Relaxed point defects in HgCdSeS (R3m)

Each is one defect in a periodic cell, named by the atoms that it adds and removes. Nearby atoms may have rearranged, and its site needn't be the most stable one. Unless it was free, the lattice is the bulk crystal's, which may come from another functional.

Cd in place of one Se atom (Cd13Hg12S12Se11, charge -2), loosely relaxed in r2SCAN:
48
Lattice="-8.5252 2.461 -6.9658 -2.1313 -8.6135 -6.9658 -10.6565 1.2305 6.9658" pbc="T T T"
S -10.653 -6.144 -11.078
Cd -10.661 -3.633 -10.562
Se -6.448 -3.73 -8.061
Se -15.228 -3.8 -7.986
Se -10.79 -3.535 -7.897
Se -3.868 -7.538 -7.759
Se -8.472 0.4 -7.794
Hg -8.681 -4.99 -7.309
Hg -4.386 -5.051 -7.093
Hg -6.584 -1.284 -7.102
Hg -12.996 -4.78 -6.975
Hg -10.52 -1.031 -7.022
Hg -17.806 -5.563 -6.86
Hg -20.265 -4.336 -6.544
S -8.442 -4.853 -4.719
S -14.965 -1.24 -4.557
S -4.286 -4.93 -4.453
S -6.421 -1.232 -4.453
S -12.812 -4.897 -4.411
S -19.213 -1.157 -4.361
S -10.679 -1.206 -4.416
S -12.79 2.453 -4.406
S -16.98 -5.004 -4.266
Cd -10.604 -6.106 -3.843
Cd -17.102 -2.48 -3.778
Cd -6.451 -6.127 -3.692
Cd -8.547 -2.497 -3.684
Cd -4.319 -2.485 -3.691
Cd -12.84 -2.415 -3.683
Cd -14.922 1.194 -3.67
Cd -10.686 1.227 -3.598
Cd -6.367 1.195 -3.547
Cd -14.88 -6.137 -3.42
Cd -9.527 -5.684 -1.442
Se -8.796 -2.667 -1.021
Se -4.295 -2.459 -1.011
Se -13.027 -2.204 -1.034
Se -14.804 0.855 -1.026
Se -6.336 1.057 -0.89
Se -10.53 1.311 -0.922
Hg -6.486 -3.724 -0.201
Hg -11.466 -4.104 -0.13
Hg -8.52 -0.265 -0.014
Hg -4.019 0.046 -0.048
Hg -12.533 0.123 0.237
S -8.531 -0.026 2.546
S -12.768 0.001 2.727
Cd -10.616 -1.261 3.512

Cd in place of one Se atom (Cd13Hg12S12Se11, charge -4), relaxed in r2SCAN:
48
Lattice="-8.5252 2.461 -6.9658 -2.1313 -8.6135 -6.9658 -10.6565 1.2305 6.9658" pbc="T T T"
S -10.706 -6.198 -10.969
Cd -10.645 -3.698 -10.474
Cd -17.902 -4.571 -8.27
Se -15.087 -3.748 -8.091
Se -3.943 -7.633 -7.775
Se -10.785 -3.757 -7.803
Se -8.653 0.289 -7.824
Se -6.176 -3.573 -7.729
Hg -8.453 -4.804 -7.203
Hg -13.083 -5.063 -7.079
Hg -10.651 -1.223 -7.119
Hg -20.291 -4.624 -6.568
Hg -17.951 -2.589 -6.184
S -8.405 -4.858 -4.589
S -12.809 -4.987 -4.515
S -10.684 -1.248 -4.456
S -6.345 -1.16 -4.456
S -4.179 -4.908 -4.425
S -14.883 -1.247 -4.408
S -12.805 2.442 -4.449
S -16.959 -4.953 -4.181
S -19.156 -1.214 -3.961
Cd -10.52 -6.253 -3.851
Cd -6.322 -6.137 -3.758
Cd -8.475 -2.412 -3.746
Cd -14.956 1.212 -3.656
Cd -12.784 -2.528 -3.63
Cd -4.276 -2.454 -3.627
Cd -10.739 1.172 -3.563
Cd -14.888 -6.181 -3.468
Cd -6.325 1.266 -3.548
Cd -16.952 -2.516 -3.39
Hg -11.171 -4.839 -1.573
Se -8.719 -2.446 -1.131
Se -12.562 -2.652 -0.951
Se -4.41 -2.538 -0.953
Se -15.001 1.559 -1.014
Se -10.951 1.067 -0.911
Se -6.357 1.229 -0.865
Hg -8.658 -0.003 -0.248
Hg -17.158 0.249 -0.159
Hg -14.756 -3.901 -0.125
Hg -6.69 -3.759 -0.114
Hg -4.124 -0.01 -0.136
Hg -13.358 -0.299 0.003
S -8.569 -0.099 2.394
S -12.799 0.006 2.671
Cd -10.686 -1.199 3.435

Cd in place of one Se atom (Cd13Hg12S12Se11, charge -1, atomic moments summing to 0.6 μB), relaxed in r2SCAN:
48
Lattice="-8.5252 2.461 -6.9658 -2.1313 -8.6135 -6.9658 -10.6565 1.2305 6.9658" pbc="T T T"
S -10.599 -6.115 -11.246
Cd -10.663 -3.647 -10.545
Se -15.236 -3.756 -7.971
Se -6.51 -3.766 -7.996
Se -10.802 -3.548 -7.876
Se -3.873 -7.514 -7.787
Se -8.464 0.361 -7.821
Hg -8.733 -5.018 -7.192
Hg -4.381 -5.028 -7.089
Hg -6.565 -1.298 -7.084
Hg -12.995 -4.838 -6.986
Hg -10.525 -1.035 -7.009
Hg -17.778 -5.52 -6.881
Hg -20.333 -4.393 -6.782
S -8.503 -4.896 -4.543
S -14.98 -1.252 -4.517
S -12.835 -4.887 -4.4
S -4.278 -4.928 -4.449
S -19.225 -1.187 -4.393
S -10.67 -1.202 -4.412
S -6.421 -1.23 -4.442
S -12.773 2.45 -4.403
S -17.011 -4.997 -4.303
Cd -10.682 -6.148 -3.93
Cd -6.389 -6.15 -3.666
Cd -17.123 -2.491 -3.722
Cd -4.314 -2.481 -3.698
Cd -12.834 -2.395 -3.667
Cd -14.894 1.181 -3.655
Cd -10.624 1.255 -3.672
Cd -8.54 -2.448 -3.65
Cd -6.378 1.204 -3.544
Cd -14.918 -6.145 -3.448
Cd -9.477 -5.615 -1.403
Se -8.764 -2.666 -0.994
Se -4.273 -2.446 -1.015
Se -13.021 -2.22 -1.021
Se -14.817 0.864 -1.014
Se -10.529 1.299 -0.973
Se -6.332 1.061 -0.88
Hg -11.4 -4.068 -0.119
Hg -6.434 -3.683 -0.143
Hg -8.527 -0.224 -0.008
Hg -4.009 0.043 -0.035
Hg -12.545 0.119 0.21
S -8.528 -0.038 2.579
S -12.768 0.004 2.702
Cd -10.646 -1.281 3.482

Cd in place of one Se atom (Cd13Hg12S12Se11, charge -3, atomic moments summing to 0.6 μB), loosely relaxed in r2SCAN:
48
Lattice="-8.5252 2.461 -6.9658 -2.1313 -8.6135 -6.9658 -10.6565 1.2305 6.9658" pbc="T T T"
S -10.626 -6.162 -11.145
Cd -10.659 -3.69 -10.475
Cd -17.908 -4.566 -8.15
Se -15.246 -3.696 -8.068
Se -3.856 -7.611 -7.803
Se -10.889 -3.779 -7.816
Se -8.62 0.143 -7.835
Se -6.258 -3.674 -7.714
Hg -8.589 -4.872 -7.192
Hg -13.234 -5.044 -7.081
Hg -10.662 -1.275 -7.053
Hg -20.309 -4.881 -6.737
Hg -18.296 -2.568 -6.082
S -8.442 -4.864 -4.576
S -12.835 -4.957 -4.545
S -4.201 -4.917 -4.41
S -14.913 -1.24 -4.433
S -10.666 -1.242 -4.425
S -6.355 -1.178 -4.424
S -12.777 2.451 -4.431
S -16.943 -4.929 -4.268
Cd -10.565 -6.228 -3.857
S -19.143 -1.197 -3.861
Cd -6.355 -6.126 -3.743
Cd -12.804 -2.501 -3.663
Cd -8.476 -2.432 -3.693
Cd -4.271 -2.463 -3.626
Cd -14.92 1.204 -3.634
Cd -10.663 1.21 -3.628
Cd -6.28 1.268 -3.57
Cd -14.892 -6.155 -3.49
Cd -16.921 -2.531 -3.377
Hg -11.095 -4.706 -1.651
Se -8.758 -2.48 -1.064
Se -12.615 -2.564 -0.975
Se -10.815 1.12 -0.968
Se -14.978 1.502 -0.986
Se -4.367 -2.52 -0.948
Se -6.296 1.184 -0.893
Hg -8.575 -0.038 -0.2
Hg -14.761 -3.877 -0.116
Hg -6.654 -3.679 -0.114
Hg -4.033 0.002 -0.099
Hg -17.087 0.138 -0.12
Hg -13.154 -0.161 0.002
S -8.529 -0.069 2.436
S -12.798 0.015 2.647
Cd -10.669 -1.158 3.411

One interstitial Cd atom (Cd25Hg24S24Se24, charge +2), relaxed in r2SCAN:
97
Lattice="4.2626 -12.305 -6.9658 8.5252 -9.844 6.9658 -10.6565 -11.0745 0" pbc="T T T"
Hg -6.221 -23.339 -6.867
S -4.246 -19.692 -4.37
S 0.014 -19.682 -4.391
S -2.122 -15.992 -4.353
S 2.132 -15.986 -4.389
S 6.385 -15.991 -4.352
S 0.006 -12.297 -4.391
S 4.27 -12.296 -4.361
S 2.135 -8.613 -4.359
S -2.145 -23.366 -4.35
Cd -0.001 -24.611 -3.664
Cd 2.135 -13.527 -3.671
Cd -0.017 -9.833 -3.651
Cd -4.257 -24.61 -3.601
Cd -6.38 -20.899 -3.621
Cd -2.101 -20.898 -3.605
Cd 2.13 -20.932 -3.639
Cd -4.274 -17.231 -3.625
Cd 0.011 -17.236 -3.628
Cd 4.252 -17.242 -3.65
Cd -2.132 -13.521 -3.637
Se 2.218 -28.333 -1.006
Se 0.015 -24.65 -1.002
Se 4.281 -24.568 -1.004
Se 2.132 -20.924 -0.983
Se 6.339 -20.905 -1.044
Se 10.681 -20.836 -0.958
Se 8.501 -17.292 -0.976
Se -4.29 -17.187 -0.977
Se 0.006 -17.24 -0.979
Se 4.252 -17.24 -0.995
Se 2.098 -13.557 -1.015
Se -6.403 -13.469 -1.005
Se -2.12 -13.525 -0.985
Se -4.267 -9.866 -0.977
Se -0.011 -9.838 -0.998
Se 4.206 -9.839 -0.956
Se -2.143 -6.205 -1.047
Se 2.075 -6.159 -0.99
Se 0.065 -2.523 -0.958
Se -2.056 -20.879 -0.94
Se 6.373 -13.607 -0.939
Hg -4.237 -22.148 -0.38
Hg -2.096 -25.888 -0.036
Hg 2.174 -25.857 -0.045
Hg 0.052 -22.223 0.001
Hg 2.13 -18.473 0.016
Hg 6.336 -18.485 0.043
Hg -6.41 -18.428 -0.034
Hg -2.166 -18.385 -0.001
Hg -0.024 -14.794 0.012
Hg 4.174 -14.8 0.007
Hg -4.269 -14.702 -0.019
Hg -2.127 -11.073 0.017
Hg 2.067 -11.132 -0.012
Hg -4.241 -7.435 0.036
Hg -0.048 -7.412 0.041
Hg 4.341 -29.579 0.057
Hg 0.057 -29.222 0.114
Hg 6.154 -25.989 0.123
Hg 4.24 -22.126 0.057
Hg 8.391 -22.018 0.068
Hg -8.238 -14.908 0.127
Hg -6.387 -11.031 0.087
Hg -2.174 -3.875 0.074
S 2.144 -25.85 2.534
S 8.536 -14.798 2.535
S 2.099 -11.068 2.542
S 4.237 -7.355 2.537
S 0.026 -22.152 2.557
S 4.265 -22.148 2.589
S 2.125 -18.458 2.569
S 6.375 -18.468 2.577
S -2.123 -18.437 2.558
S -4.279 -14.759 2.551
S -0.013 -14.764 2.567
S 4.24 -14.796 2.557
S -2.14 -11.074 2.569
S 6.393 -11.074 2.605
S -0.012 -7.383 2.572
Cd 4.164 -12.358 3.244
Cd 0.024 -27.048 3.319
Cd -2.033 -23.446 3.257
Cd 2.141 -23.409 3.291
Cd -0.006 -19.691 3.258
Cd 4.238 -19.687 3.333
Cd -4.277 -19.57 3.259
Cd -6.378 -15.99 3.335
Cd -2.156 -15.977 3.29
Cd 2.097 -16.005 3.305
Cd 6.394 -15.993 3.251
Cd -0.017 -12.312 3.293
Cd 2.134 -8.612 3.255
Cd 6.405 -11.072 5.211
Se 0.042 -19.682 5.93
Se 2.171 -16.021 5.972
Se 4.187 -12.326 5.994

Hg in place of one Se atom (Cd24Hg25S24Se23, charge +2), relaxed in r2SCAN:
96
Lattice="4.2626 -12.305 -6.9658 8.5252 -9.844 6.9658 -10.6565 -11.0745 0" pbc="T T T"
Hg -6.302 -23.325 -6.846
S -2.124 -23.375 -4.396
S -4.242 -19.669 -4.418
S -2.122 -15.983 -4.359
S 2.117 -15.98 -4.382
S 6.364 -15.99 -4.437
S 0 -12.303 -4.374
S 2.135 -8.627 -4.441
S 0.011 -19.702 -4.343
S 4.284 -12.286 -4.339
Cd 0.007 -24.605 -3.655
Cd -4.231 -24.627 -3.641
Cd -6.38 -20.871 -3.647
Cd -2.148 -20.928 -3.635
Cd 2.165 -20.932 -3.641
Cd 0.004 -17.254 -3.628
Cd -4.283 -17.236 -3.602
Cd 4.278 -17.235 -3.631
Cd -2.158 -13.506 -3.628
Cd 2.158 -13.51 -3.625
Cd 0.007 -9.801 -3.623
Se 2.172 -28.3 -0.993
Se 0.002 -24.621 -0.994
Se 4.269 -24.55 -1.014
Se 6.344 -20.964 -1.026
Se 10.718 -20.975 -1.024
Se -2.098 -20.905 -0.982
Se 2.128 -20.932 -0.982
Se 4.226 -17.288 -0.986
Se 8.535 -17.276 -1.011
Se -4.272 -17.225 -0.965
Se -0.014 -17.226 -0.981
Se 6.422 -13.568 -0.98
Se -6.4 -13.527 -0.986
Se -2.146 -13.538 -0.982
Se 2.123 -13.549 -0.974
Se -4.267 -9.834 -0.99
Se -0.044 -9.839 -0.977
Se 4.264 -9.817 -0.986
Se -2.193 -6.166 -1.02
Se 2.102 -6.135 -1.021
Hg 0.047 -29.547 -0.05
Hg -4.237 -22.15 -0.114
Hg 4.279 -14.819 -0.1
Hg 2.113 -11.054 -0.097
Hg 4.311 -29.529 -0.015
Hg 2.124 -25.836 -0.015
Hg 0.004 -22.181 0.013
Hg -2.145 -18.452 0.019
Hg 2.07 -18.49 0.036
Hg 6.39 -18.463 -0.029
Hg -4.281 -14.766 0.013
Hg -0.024 -14.769 -0.005
Hg 8.557 -14.829 -0.014
Hg -8.54 -14.747 -0.046
Hg -6.382 -11.081 0.02
Hg -2.173 -11.096 0.024
Hg -0.006 -7.376 -0.028
Hg 4.222 -7.347 -0.011
Hg 4.207 -22.115 0.104
Hg 8.53 -21.691 0.137
Hg -4.25 -7.452 0.114
Hg -1.749 -3.897 0.129
Hg 6.009 -26.048 0.159
S 2.15 -25.837 2.547
S 6.398 -18.457 2.54
S 4.258 -14.791 2.523
S 2.109 -11.065 2.526
S 6.4 -11.071 2.515
S -0.007 -7.373 2.539
S -0.011 -22.152 2.569
S 4.245 -22.129 2.618
S -2.149 -18.464 2.575
S 2.118 -18.451 2.584
S -4.277 -14.756 2.568
S -0.024 -14.777 2.558
S 8.541 -14.782 2.55
S -2.121 -11.075 2.575
S 4.246 -7.363 2.551
Cd 4.256 -12.311 2.844
Cd 0.026 -27.089 3.279
Cd -2.138 -23.406 3.257
Cd 2.106 -23.392 3.325
Cd -4.299 -19.681 3.258
Cd -0.019 -19.694 3.306
Cd 4.266 -19.648 3.314
Cd -6.421 -15.969 3.29
Cd -2.163 -16.002 3.312
Cd 2.103 -15.982 3.274
Cd 6.415 -15.994 3.263
Cd -0.001 -12.333 3.273
Cd 2.133 -8.595 3.257
Hg 4.246 -12.311 5.936
Se 8.505 -12.217 5.939
Se 0.023 -19.679 5.973
Se 2.216 -15.999 5.953

One Hg vacancy (Cd24Hg23S24Se24, charge -2), relaxed in r2SCAN:
95
Lattice="4.2626 -12.305 -6.9658 8.5252 -9.844 6.9658 -10.6565 -11.0745 0" pbc="T T T"
S 4.272 -12.298 -4.552
S 2.141 -15.973 -4.455
S 6.393 -15.98 -4.457
S 0.026 -12.303 -4.454
S 2.146 -8.621 -4.456
S -2.144 -23.378 -4.443
S -4.269 -19.695 -4.44
S 0.003 -19.682 -4.417
S -2.125 -15.993 -4.418
Cd -4.355 -24.557 -3.709
Cd -0.034 -24.598 -3.677
Cd -6.392 -21.022 -3.707
Cd -2.15 -20.926 -3.682
Cd 2.137 -20.907 -3.663
Cd -4.255 -17.252 -3.682
Cd 0.037 -17.203 -3.689
Cd 4.267 -17.187 -3.692
Cd -2.089 -13.517 -3.695
Cd 2.236 -13.475 -3.718
Cd 0.036 -9.855 -3.694
Se 2.131 -28.339 -0.991
Se 0.002 -24.606 -1.003
Se 4.261 -24.619 -0.998
Se -2.129 -20.925 -1.007
Se 2.141 -20.931 -0.994
Se 6.463 -20.94 -0.987
Se -4.25 -17.23 -1.004
Se -0.005 -17.237 -1.009
Se 4.265 -17.234 -1.008
Se 8.572 -17.247 -0.993
Se -6.424 -13.513 -0.993
Se -2.137 -13.535 -1.014
Se 2.13 -13.535 -1.016
Se 6.413 -13.542 -1.009
Se -4.312 -9.84 -0.985
Se -0.008 -9.834 -1.012
Se 4.27 -9.823 -1.007
Se -2.127 -6.083 -0.982
Se 2.137 -6.1 -0.991
Se 11.016 -21.123 -0.911
Hg 4.242 -29.764 -0.087
Hg 8.752 -22.061 -0.112
Hg 10.656 -18.692 -0.119
Hg -6.589 -10.976 -0.092
Hg 1.924 -3.573 -0.12
Hg -1.94 -3.538 -0.117
Hg 2.124 -25.896 -0.029
Hg 6.428 -25.857 -0.036
Hg -0.012 -22.156 0.034
Hg 4.307 -22.149 -0.028
Hg -2.138 -18.475 0.03
Hg 2.127 -18.462 -0.001
Hg 6.413 -18.462 -0.036
Hg -0.001 -14.763 -0.027
Hg 4.27 -14.754 -0.031
Hg 8.529 -14.787 0.008
Hg -4.314 -14.747 -0.037
Hg -2.159 -11.063 -0.036
Hg 2.144 -11.069 -0.038
Hg 6.386 -11.081 0.012
Hg -4.254 -7.355 -0.035
Hg 0.001 -7.359 -0.039
Hg 4.251 -7.366 0.002
S 2.138 -25.837 2.55
S 4.274 -22.144 2.548
S 6.404 -18.452 2.546
S -4.264 -14.763 2.544
S -0.007 -14.768 2.548
S 4.261 -14.772 2.548
S -2.136 -11.07 2.544
S 2.128 -11.069 2.542
S 0.01 -7.371 2.545
S -0.003 -22.143 2.576
S -2.127 -18.469 2.573
S 2.123 -18.465 2.569
S 8.538 -14.752 2.583
S 6.398 -11.074 2.566
S 4.283 -7.381 2.579
Cd 0.012 -27.108 3.294
Cd 2.13 -23.375 3.32
Cd 4.272 -19.682 3.316
Cd -6.425 -15.973 3.292
Cd -2.146 -16.011 3.323
Cd 2.128 -15.998 3.322
Cd 6.405 -15.993 3.319
Cd -0.003 -12.304 3.3
Cd 4.27 -12.3 3.314
Cd 2.141 -8.603 3.314
Cd -2.133 -23.383 3.458
Cd -4.265 -19.692 3.461
Cd 0.009 -19.685 3.468
Se 2.078 -16.036 5.984
Se 4.273 -12.298 5.968
Se -0.333 -19.889 6.06
Se 8.529 -11.889 6.052
